Relaxed surfaces of TlCrGeSeS3 (R-3)

Miller indices refer to the conventional cell with roughly a = 6.0 Å, c = 35.8 Å. A slab's termination, or an adsorbate's site, needn't be the most stable one. Unless it was free, the lattice is the bulk crystal's, which may come from another functional.

A (0001) slab (4 Cr, 4 Ge, 12 S, 4 Se and 4 Tl atoms), relaxed in r2SCAN:
28
Lattice="6.0181 0 0 0.0063 10.3831 0 0 0 23.0987" pbc="T T F"
Se 2.646 0.968 7.194
Se 5.658 6.16 7.194
Tl 5.666 2.698 7.378
Tl 2.66 7.889 7.378
Ge 2.67 0.966 9.464
Ge 5.682 6.158 9.464
S 4.852 0.984 10.095
S 1.567 2.838 10.136
S 4.61 4.267 10.136
S 1.846 6.175 10.095
S 4.579 8.03 10.136
S 1.605 9.458 10.136
Cr 2.674 4.444 11.521
Cr 5.686 9.635 11.521
Cr 5.682 2.677 11.577
Cr 2.677 7.869 11.577
S 0.492 0.945 13.004
S 3.746 2.854 12.963
S 0.771 4.283 12.963
S 3.504 6.137 13.004
S 0.74 8.046 12.963
S 3.784 9.474 12.963
Ge 2.674 0.963 13.635
Ge 5.686 6.154 13.635
Tl 2.691 4.423 15.721
Tl 5.703 9.614 15.721
Se 2.698 0.961 15.905
Se 5.71 6.152 15.905
